Relaxed point defects in LaLuSe3 (Pnma)

Each is one defect in a periodic cell, named by the atoms that it adds and removes. Nearby atoms may have rearranged, and its site needn't be the most stable one. Unless it was free, the lattice is the bulk crystal's, which may come from another functional.

Lu in place of one Se atom (La16Lu17Se47, charge +1, atomic moments summing to 1 μB), relaxed in r2SCAN+rVV10:
80
Lattice="0 10.102 -6.8587 0 10.102 6.8587 15.3878 0 0" pbc="T T T"
Se 11 10.654 -6.382
Lu 1.894 10.032 -6.277
Se 7.147 10.679 -5.267
Se 9.305 7.532 -5.103
Se 14.85 10.673 -5.069
La 12.566 12.63 -4.703
Lu 9.565 10.009 -4.079
Se 3.323 10.744 -3.991
Se 5.504 7.567 -3.763
La 14.314 7.707 -3.765
Se 9.69 12.625 -3.259
La 1.091 12.628 -3.078
Se 12.055 5.832 -2.893
Lu 5.829 10.136 -2.868
Lu 5.828 15.116 -2.867
Lu 5.843 4.999 -2.821
Se 12.092 9.807 -2.736
Se 12.09 15.448 -2.741
La 2.863 7.6 -2.505
Se 0.554 5.731 -1.796
Se 0.582 9.612 -1.804
Se 5.981 12.626 -1.829
Se 0.578 15.644 -1.801
Se 13.822 2.527 -1.641
Se 8.263 5.687 -1.621
Se 8.24 9.523 -1.633
Se 8.246 15.724 -1.629
Lu 11.726 12.626 -1.494
La 10.542 7.65 -0.937
La 10.544 17.612 -0.943
Lu 13.527 5.037 -0.641
Se 4.364 5.718 -0.569
Se 4.372 9.457 -0.566
Se 4.373 15.793 -0.564
La 8.797 2.525 -0.359
Lu 13.69 10.138 -0.43
Lu 13.686 15.118 -0.427
Se 2.163 2.526 -0.275
Se 2.125 12.627 -0.307
La 8.526 12.628 -0.342
Se 13.205 7.603 0.342
Se 13.202 17.653 0.344
La 6.613 7.583 0.369
La 6.613 17.672 0.365
Se 10.998 4.502 0.481
Se 11.034 10.79 0.541
Se 11.035 14.462 0.547
Lu 1.893 5.122 0.579
Lu 1.934 10.052 0.639
Lu 1.934 15.2 0.642
La 4.846 2.522 0.937
La 4.819 12.627 0.924
Se 7.14 4.474 1.59
Se 7.134 10.703 1.638
Se 7.128 14.551 1.637
Se 1.563 7.575 1.683
Se 1.563 17.678 1.68
Se 14.851 4.478 1.789
Se 9.307 7.619 1.764
Se 14.905 10.685 1.918
Se 14.908 14.564 1.917
La 12.62 12.624 2.486
Lu 9.558 5.137 2.782
Se 3.324 4.404 2.867
Lu 9.554 10.089 2.867
Se 3.353 10.756 2.895
Se 3.354 14.494 2.899
Lu 9.549 15.165 2.872
La 14.311 7.443 3.091
Se 5.509 7.584 3.102
La 1.128 12.623 3.843
Se 9.97 12.626 3.793
Se 12.061 9.328 3.964
Lu 5.841 10.156 4.036
La 2.864 7.551 4.356
Se 0.56 9.429 5.06
Se 6.143 12.628 5.113
Se 8.26 9.467 5.231
Lu 13.526 10.118 6.219
Se 4.364 9.434 6.289

Lu in place of one Se atom (La16Lu17Se47, charge +3, atomic moments summing to 0.9 μB), relaxed in r2SCAN+rVV10:
80
Lattice="0 10.102 -6.8587 0 10.102 6.8587 15.3878 0 0" pbc="T T T"
Lu 1.707 10.07 -6.384
Se 11.023 10.822 -6.333
Se 7.214 10.681 -5.313
Se 1.645 7.669 -5.153
Se 14.791 10.781 -5.07
La 12.445 12.701 -4.364
Lu 9.69 10.015 -4.078
Se 3.341 13.959 -3.961
Se 5.406 7.562 -3.855
La 14.308 7.585 -3.808
Se 9.797 12.599 -3.129
La 0.585 12.907 -2.994
Se 12.057 5.715 -2.922
Se 12.11 9.457 -2.884
Lu 6.214 9.934 -2.932
Lu 5.797 15.009 -2.885
Se 12.032 15.793 -2.899
Lu 5.894 5.046 -2.832
La 2.833 7.359 -2.443
Lu 3.488 11.593 -2.344
Se 0.826 9.734 -1.952
Se 0.564 5.584 -1.787
Se 0.526 15.816 -1.792
Se 6.023 12.491 -1.74
Se 8.278 5.683 -1.625
Se 8.414 9.458 -1.586
Se 8.195 15.668 -1.641
Se 13.493 12.684 -1.527
La 10.514 17.628 -0.978
La 10.645 7.548 -0.871
Se 4.349 9.431 -0.773
Lu 13.488 4.947 -0.682
Lu 13.58 10.168 -0.636
Lu 13.483 15.198 -0.555
Se 4.323 15.776 -0.634
La 8.835 2.564 -0.463
Se 4.396 5.598 -0.505
Se 2.196 2.48 -0.36
La 8.829 12.605 -0.345
Se 2.159 12.649 -0.235
Se 13.412 7.579 0.145
La 6.597 17.644 0.29
La 6.647 7.52 0.411
Se 13.15 17.732 0.359
Se 11.018 4.46 0.53
Se 11.074 10.698 0.542
Se 10.998 14.536 0.534
Lu 1.863 4.99 0.63
Lu 1.884 15.294 0.625
La 4.942 2.433 0.667
Lu 1.884 9.977 0.664
La 4.888 12.682 1.141
Se 7.123 4.407 1.576
Se 7.116 10.629 1.572
Se 7.143 14.582 1.591
Se 14.755 4.528 1.741
Se 1.672 7.487 1.694
Se 9.236 17.682 1.707
Se 9.27 7.553 1.775
Se 14.867 10.672 1.783
Se 14.86 14.591 1.797
La 12.538 12.639 2.411
Lu 9.525 5.077 2.827
Lu 9.586 10.033 2.815
Lu 9.582 15.239 2.815
Se 3.354 10.721 2.871
Se 3.339 14.556 2.905
La 14.262 7.556 2.976
Se 5.436 7.487 3.107
Se 9.861 12.629 3.639
La 1.082 12.643 3.764
Se 12.044 9.417 3.971
Lu 5.853 10.069 3.994
La 2.825 7.661 4.436
Se 6.192 12.605 4.872
Se 0.498 9.513 5.01
Se 13.801 12.608 5.1
Se 8.251 9.458 5.201
Lu 13.441 10.176 6.236
Se 4.334 9.528 6.361

Lu in place of one Se atom (La16Lu17Se47, charge +5), loosely relaxed in r2SCAN+rVV10:
80
Lattice="0 10.102 -6.8587 0 10.102 6.8587 15.3878 0 0" pbc="T T T"
Lu 1.929 9.991 -6.383
Se 11.058 10.681 -6.354
Se 7.16 10.679 -5.283
Se 9.301 7.564 -5.101
Se 14.818 10.599 -5.056
Se 1.477 7.715 -5.036
La 12.503 12.631 -4.591
Lu 9.563 10.041 -4.053
Se 3.414 10.696 -4.07
Se 5.478 7.575 -3.763
La 14.144 7.578 -3.844
La 1.19 12.633 -3.706
Se 9.926 12.627 -3.209
Se 12.085 5.63 -2.915
Se 12.043 9.429 -2.863
Lu 5.918 10.152 -2.881
Lu 5.922 15.1 -2.875
Se 12.039 15.819 -2.86
Lu 5.852 5.017 -2.824
La 2.909 7.797 -2.455
Se 0.57 5.815 -1.859
Se 6.128 12.624 -1.811
Se 13.61 12.627 -1.769
Se 8.248 5.654 -1.624
Se 8.294 9.507 -1.627
Se 8.303 15.743 -1.623
Se 13.876 2.532 -1.546
Se 0.854 10.247 -1.54
Se 0.859 15.007 -1.537
La 10.53 7.515 -0.926
La 10.54 17.742 -0.924
Lu 13.549 5.039 -0.635
Se 4.339 5.806 -0.629
Lu 13.357 10.135 -0.605
Lu 13.356 15.112 -0.601
Se 4.398 9.607 -0.522
La 8.846 12.629 -0.459
Se 4.406 15.648 -0.518
La 8.799 2.525 -0.374
Lu 0.294 12.628 -0.2
Se 2.081 2.529 -0.094
Se 13.314 7.622 0.236
Se 13.345 17.634 0.2
La 6.633 7.616 0.381
La 6.638 17.64 0.377
Se 11.05 4.471 0.503
Lu 1.925 5.169 0.472
Se 11.054 10.787 0.599
Se 11.052 14.48 0.599
La 4.919 2.523 0.931
Lu 2.078 9.745 0.891
La 4.997 12.618 0.906
Lu 2.087 15.506 0.89
Se 7.156 4.476 1.574
Se 7.16 10.709 1.61
Se 7.154 14.545 1.612
Se 14.819 4.551 1.801
Se 1.47 7.435 1.836
Se 9.299 7.589 1.757
Se 14.952 10.839 1.783
Se 14.957 14.415 1.784
La 12.478 12.633 2.671
Se 3.421 4.463 2.783
Lu 9.562 5.11 2.806
Lu 9.547 10.053 2.833
Lu 9.542 15.198 2.835
Se 3.373 10.877 2.886
Se 3.364 14.356 2.886
La 14.142 7.566 3.036
Se 5.491 7.578 3.11
Se 9.806 12.625 3.741
Se 12.09 9.531 3.942
Lu 5.865 10.142 4.039
La 1.134 12.613 3.957
La 2.917 7.358 4.406
Se 0.586 9.376 4.992
Se 6.097 12.629 5.098
Se 8.254 9.493 5.236
Se 4.343 9.35 6.231
Lu 13.558 10.125 6.219

Lu in place of one Se atom (La16Lu17Se47, charge -1), relaxed in r2SCAN+rVV10:
80
Lattice="0 10.102 -6.8587 0 10.102 6.8587 15.3878 0 0" pbc="T T T"
Se 11.008 10.697 -6.362
Lu 1.893 10.033 -6.289
Se 7.156 10.683 -5.258
Se 9.318 7.528 -5.111
Se 14.859 10.69 -5.084
La 12.603 12.638 -4.706
Lu 9.566 10.001 -4.075
Se 3.312 10.757 -3.983
Se 5.498 7.571 -3.782
La 14.357 7.693 -3.754
Se 9.689 12.625 -3.259
La 1.053 12.629 -3.086
Se 12.056 5.847 -2.892
Lu 5.825 10.131 -2.866
Lu 5.82 15.124 -2.864
Lu 5.829 5.008 -2.826
Se 12.093 9.836 -2.748
Se 12.091 15.428 -2.749
La 2.845 7.609 -2.497
Se 5.996 12.627 -1.855
Se 0.545 5.744 -1.791
Se 0.565 9.588 -1.797
Se 0.557 15.658 -1.795
Se 13.803 2.528 -1.592
Se 8.252 5.698 -1.631
Se 8.237 9.511 -1.644
Se 8.245 15.734 -1.639
Lu 11.688 12.61 -1.474
La 10.538 7.634 -0.951
La 10.54 17.63 -0.963
Lu 13.537 5.071 -0.64
Se 4.375 5.722 -0.561
Se 4.385 9.465 -0.563
Se 4.385 15.788 -0.558
La 8.772 2.523 -0.354
Lu 13.693 10.144 -0.423
Lu 13.681 15.103 -0.419
Se 2.193 2.528 -0.292
Se 2.158 12.628 -0.336
La 8.518 12.629 -0.309
La 6.611 7.584 0.36
Se 13.175 7.618 0.373
Se 13.177 17.633 0.358
La 6.614 17.673 0.355
Se 11.002 4.462 0.493
Se 11.012 10.799 0.549
Se 11.017 14.436 0.549
Lu 1.888 5.124 0.565
Lu 1.926 10.063 0.627
Lu 1.919 15.187 0.631
La 4.852 2.52 0.945
La 4.85 12.624 0.913
Se 7.148 4.47 1.6
Se 1.59 7.578 1.663
Se 7.137 10.702 1.658
Se 7.133 14.55 1.663
Se 1.586 17.675 1.654
Se 14.862 4.471 1.778
Se 9.313 7.621 1.763
Se 14.917 10.693 1.916
Se 14.911 14.554 1.916
La 12.639 12.611 2.496
Lu 9.56 5.141 2.784
Se 3.317 4.39 2.868
Lu 9.551 10.1 2.867
Se 3.35 10.765 2.891
Se 3.348 14.485 2.89
Lu 9.556 15.153 2.865
La 14.359 7.46 3.103
Se 5.499 7.584 3.09
La 1.104 12.62 3.837
Se 9.979 12.627 3.813
Se 12.064 9.324 3.957
Lu 5.832 10.152 4.03
La 2.843 7.547 4.37
Se 0.551 9.422 5.067
Se 6.136 12.63 5.104
Se 8.25 9.461 5.227
Lu 13.536 10.088 6.218
Se 4.377 9.434 6.297

Lu in place of one Se atom (La16Lu17Se47, charge +2, atomic moments summing to 0.6 μB), loosely relaxed in r2SCAN+rVV10:
80
Lattice="0 10.102 -6.8587 0 10.102 6.8587 15.3878 0 0" pbc="T T T"
Se 11.032 10.808 -6.334
Lu 1.793 10.13 -6.244
Se 7.251 10.672 -5.33
Se 1.614 7.641 -5.186
Se 14.762 10.755 -5.066
La 12.462 12.696 -4.375
Lu 9.699 10.01 -4.078
Se 3.346 14.101 -3.955
Se 5.436 7.538 -3.863
La 14.295 7.571 -3.816
Se 9.804 12.599 -3.146
La 0.642 12.831 -3.067
Lu 6.173 9.95 -2.979
Se 12.055 5.705 -2.913
Se 12.106 9.441 -2.87
Lu 5.793 15.03 -2.879
Se 12.034 15.802 -2.897
Lu 5.866 5.016 -2.833
La 2.846 7.383 -2.489
Lu 3.487 11.598 -2.499
Se 0.745 9.645 -1.92
Se 0.556 5.618 -1.793
Se 6.033 12.506 -1.773
Se 0.52 15.792 -1.806
Se 8.261 5.68 -1.631
Se 8.384 9.462 -1.605
Se 13.537 12.667 -1.559
Se 8.207 15.676 -1.64
La 10.525 17.64 -0.976
La 10.622 7.543 -0.882
Se 4.331 9.466 -0.807
Lu 13.499 4.974 -0.665
Lu 13.579 10.158 -0.625
Lu 13.481 15.169 -0.566
Se 4.337 15.773 -0.604
Se 4.389 5.629 -0.515
Se 2.209 2.519 -0.363
La 8.829 2.557 -0.437
La 8.818 12.601 -0.366
Se 2.171 12.632 -0.305
Se 13.354 7.585 0.207
La 6.61 17.647 0.289
Se 13.161 17.714 0.34
La 6.626 7.539 0.405
Se 11.017 4.457 0.529
Se 10.998 14.52 0.542
Lu 1.876 5.027 0.621
Lu 1.875 9.984 0.639
Se 11.066 10.709 0.553
Lu 1.871 15.259 0.606
La 4.912 2.399 0.775
La 4.875 12.68 1.065
Se 7.12 4.417 1.587
Se 7.116 10.643 1.572
Se 7.149 14.559 1.599
Se 14.771 4.531 1.742
Se 1.661 7.51 1.713
Se 9.25 17.669 1.714
Se 9.258 7.556 1.774
Se 14.87 10.677 1.797
Se 14.855 14.561 1.791
La 12.534 12.631 2.433
Lu 9.532 5.077 2.824
Lu 9.581 10.036 2.814
Se 3.355 10.734 2.846
Lu 9.575 15.219 2.822
Se 3.331 14.531 2.885
La 14.277 7.57 3.01
Se 5.446 7.51 3.115
Se 9.864 12.622 3.67
La 1.081 12.63 3.789
Se 12.049 9.43 3.974
Lu 5.841 10.097 3.997
La 2.828 7.653 4.454
Se 6.174 12.603 4.959
Se 0.546 9.533 5.088
Se 13.793 12.619 5.131
Se 8.249 9.455 5.193
Lu 13.475 10.168 6.245
Se 4.347 9.518 6.358

Lu in place of one Se atom (La16Lu17Se47, charge +4, atomic moments summing to 0.4 μB), loosely relaxed in r2SCAN+rVV10:
80
Lattice="0 10.102 -6.8587 0 10.102 6.8587 15.3878 0 0" pbc="T T T"
Lu 1.709 10.075 -6.37
Se 11.007 10.795 -6.361
Se 7.218 10.68 -5.319
Se 1.635 7.675 -5.145
Se 14.779 10.787 -5.066
La 12.387 12.672 -4.415
Lu 9.702 10.001 -4.088
Se 5.388 7.546 -3.875
Se 3.318 13.92 -3.93
La 14.289 7.588 -3.823
Se 9.781 12.587 -3.134
Lu 6.227 9.897 -2.963
La 0.563 12.922 -3.038
Se 12.063 5.711 -2.92
Se 12.112 9.457 -2.883
Lu 5.793 15.019 -2.88
Se 12.028 15.802 -2.891
Lu 5.886 5.045 -2.83
La 2.839 7.377 -2.451
Lu 3.55 11.597 -2.264
Se 0.854 9.785 -1.973
Se 0.564 5.589 -1.789
Se 0.529 15.791 -1.8
Se 6.04 12.472 -1.743
Se 8.272 5.685 -1.629
Se 8.41 9.453 -1.59
Se 13.529 12.695 -1.599
Se 8.187 15.656 -1.642
La 10.513 17.633 -0.972
La 10.653 7.545 -0.867
Se 4.372 9.444 -0.762
Lu 13.479 4.96 -0.687
Lu 13.573 10.183 -0.638
Lu 13.479 15.193 -0.551
Se 4.321 15.773 -0.629
La 8.832 2.57 -0.472
Se 4.394 5.598 -0.491
Se 2.175 2.49 -0.321
La 8.853 12.601 -0.333
Se 2.162 12.655 -0.256
Se 13.445 7.595 0.124
La 6.597 17.646 0.28
Se 13.163 17.73 0.345
La 6.667 7.505 0.429
Se 11.017 4.464 0.519
Se 11.094 10.705 0.549
Se 11.008 14.532 0.54
Lu 1.866 5.022 0.59
Lu 1.883 15.312 0.635
La 4.934 2.409 0.667
Lu 1.859 9.972 0.676
La 4.919 12.696 1.185
Se 7.116 4.398 1.588
Se 7.121 10.622 1.567
Se 7.154 14.59 1.596
Se 1.666 7.488 1.696
Se 9.228 17.676 1.71
Se 14.75 4.515 1.76
Se 9.287 7.548 1.784
Se 14.863 10.692 1.783
Se 14.867 14.578 1.793
La 12.532 12.648 2.447
Lu 9.53 5.07 2.833
Lu 9.585 10.033 2.816
Lu 9.589 15.239 2.819
Se 3.344 10.729 2.859
Se 3.326 14.552 2.904
La 14.25 7.559 2.98
Se 5.427 7.484 3.109
Se 9.844 12.629 3.634
La 1.084 12.644 3.789
Se 12.047 9.425 3.965
Lu 5.85 10.07 3.986
La 2.826 7.664 4.438
Se 6.178 12.605 4.876
Se 0.502 9.517 5.017
Se 13.805 12.615 5.132
Se 8.241 9.454 5.195
Lu 13.441 10.172 6.227
Se 4.328 9.533 6.357

One interstitial Lu atom (La32Lu33Se96, charge +3), relaxed in r2SCAN+rVV10:
161
Lattice="0 -10.102 -13.7174 0 10.102 -13.7174 15.3878 -10.102 0" pbc="T T T"
Se 7.152 -5.643 -25.83
Se 14.831 -9.496 -25.643
La 12.527 -7.609 -24.922
Lu 9.6 -5.003 -24.631
Se 5.549 -2.522 -24.314
Se 9.857 -7.576 -23.704
Se 12.024 -10.761 -23.454
Lu 5.867 -5.096 -23.472
La 2.806 -2.518 -23.272
Se 0.501 -0.626 -22.441
Se 6.111 -7.542 -22.333
Se 13.828 -7.597 -22.244
Se 8.3 -4.458 -22.217
Lu 13.442 -10.065 -21.186
Lu 13.552 -5.122 -21.179
Se 4.327 -0.685 -21.161
Se 4.33 -4.331 -21.146
La 8.809 -7.582 -20.953
Se 2.229 2.548 -20.946
La 7 -2.525 -20.312
Se 13.168 -12.626 -20.213
Lu 1.687 -5.119 -20.101
Lu 1.669 0.084 -20.102
Se 11.015 -9.453 -19.998
Se 11.045 -5.695 -20.033
La 4.87 -7.557 -19.643
La 4.874 2.508 -19.649
Lu 3.845 -2.492 -19.234
Se 7.124 -9.483 -18.972
Se 7.153 -5.605 -18.979
Se 7.152 0.551 -18.979
Se 1.31 -2.523 -18.936
Se 14.783 -15.751 -18.763
Se 14.773 -9.498 -18.759
Se 14.857 -5.679 -18.779
Se 9.443 -2.528 -18.81
La 12.514 -7.542 -18.074
Se 3.339 -5.443 -17.831
Se 3.342 0.383 -17.841
Lu 9.527 -10.159 -17.743
Lu 9.581 -5.021 -17.735
Lu 9.582 -0.035 -17.738
Se 3.342 4.309 -17.731
La 14.294 -2.527 -17.515
La 14.13 -12.625 -17.407
Se 5.696 -2.528 -17.362
Se 9.848 -7.582 -16.838
La 1.089 -7.537 -16.794
La 1.087 2.488 -16.789
Se 12.001 -14.53 -16.553
Se 11.998 -10.723 -16.553
Lu 5.815 -10.071 -16.577
Se 12.054 -4.41 -16.592
Se 12.055 -0.64 -16.595
Lu 5.844 -5.16 -16.523
Lu 5.849 0.106 -16.521
La 2.758 -2.528 -15.889
Se 0.555 5.626 -15.559
Se 6.115 -7.603 -15.483
Se 0.535 -4.474 -15.522
Se 0.536 -0.576 -15.522
Se 6.114 2.549 -15.483
Se 13.832 -17.674 -15.407
Se 13.831 -7.581 -15.406
Se 8.23 -10.708 -15.336
Se 8.245 -4.452 -15.342
Se 8.247 -0.601 -15.34
La 10.524 -12.628 -14.634
La 10.547 -2.526 -14.649
Lu 13.494 -15.229 -14.294
Se 4.353 -10.746 -14.292
Lu 13.493 -10.027 -14.293
Lu 13.515 -5.117 -14.327
Se 4.366 -4.43 -14.261
Se 4.368 -0.624 -14.262
Lu 13.516 0.065 -14.33
Se 4.353 5.694 -14.293
Se 2.204 -7.578 -14.067
La 8.798 -7.556 -14.088
Se 2.205 2.529 -14.065
La 8.8 2.509 -14.093
Se 13.23 -2.526 -13.468
La 6.594 -12.627 -13.374
Se 13.231 -12.628 -13.448
La 6.61 -2.526 -13.317
Se 11.032 -15.826 -13.161
Lu 1.861 -10.14 -13.162
Se 11.033 -9.427 -13.161
Se 11.032 -5.684 -13.155
Se 11.032 0.638 -13.16
Lu 1.86 5.091 -13.159
Lu 1.843 -5.054 -13.085
Lu 1.847 0.002 -13.086
La 4.849 -7.597 -12.789
La 4.85 2.55 -12.788
Se 1.501 7.578 -12.161
Se 7.157 -9.505 -12.116
Se 7.126 -5.658 -12.108
Se 1.601 -2.525 -12.137
Se 7.129 0.611 -12.109
Se 9.26 -12.626 -11.95
Se 9.27 -2.525 -11.962
Se 14.82 -15.769 -11.901
Se 14.823 -9.485 -11.902
Se 14.831 -5.654 -11.923
La 12.529 -7.544 -11.201
Lu 9.604 -10.148 -10.912
Se 3.341 -5.732 -10.858
Lu 9.54 -4.997 -10.889
Lu 9.543 -0.052 -10.892
Se 3.341 0.685 -10.859
Se 3.336 -9.504 -10.844
Se 3.339 4.461 -10.84
La 14.311 -12.627 -10.688
La 14.231 -2.524 -10.717
Se 5.527 -2.523 -10.587
La 1.079 -7.59 -9.955
Se 9.857 -7.575 -9.986
La 1.08 2.544 -9.953
Lu 5.869 -10.048 -9.761
Se 12.083 -14.52 -9.749
Se 12.086 -10.735 -9.748
Lu 5.826 -5.115 -9.695
Se 12.023 -4.392 -9.736
Lu 5.824 0.069 -9.695
La 2.851 -2.522 -9.391
Se 0.572 -4.45 -8.69
Se 0.573 -0.595 -8.691
Se 0.504 5.684 -8.722
Se 6.114 -7.606 -8.619
Se 8.299 -10.692 -8.501
Se 13.831 -7.556 -8.523
Se 8.238 -4.46 -8.478
Se 8.238 -0.586 -8.481
La 10.67 -12.625 -7.852
La 10.51 -2.523 -7.777
Lu 13.554 -10.035 -7.46
Lu 13.447 -5.087 -7.468
Se 4.347 -4.4 -7.444
Se 4.348 -0.647 -7.443
La 8.809 -7.572 -7.235
Se 2.229 2.511 -7.228
Se 13.273 -12.629 -6.569
La 6.573 -2.524 -6.519
Se 11.047 -9.458 -6.314
Se 11.015 -5.7 -6.284
Lu 1.88 -4.98 -6.27
Lu 1.881 -0.064 -6.27
Se 7.128 -5.671 -5.255
Se 1.593 -2.523 -5.172
Se 14.856 -9.475 -5.061
Se 9.227 -2.527 -5.098
La 12.52 -7.605 -4.36
Lu 9.532 -4.995 -4.026
Se 3.345 0.737 -4.012
Se 5.459 -2.527 -3.78
Se 9.851 -7.574 -3.127
Lu 5.813 -5.086 -2.863
La 2.828 -2.526 -2.467
Se 0.555 -0.576 -1.842
Se 8.228 -4.448 -1.621
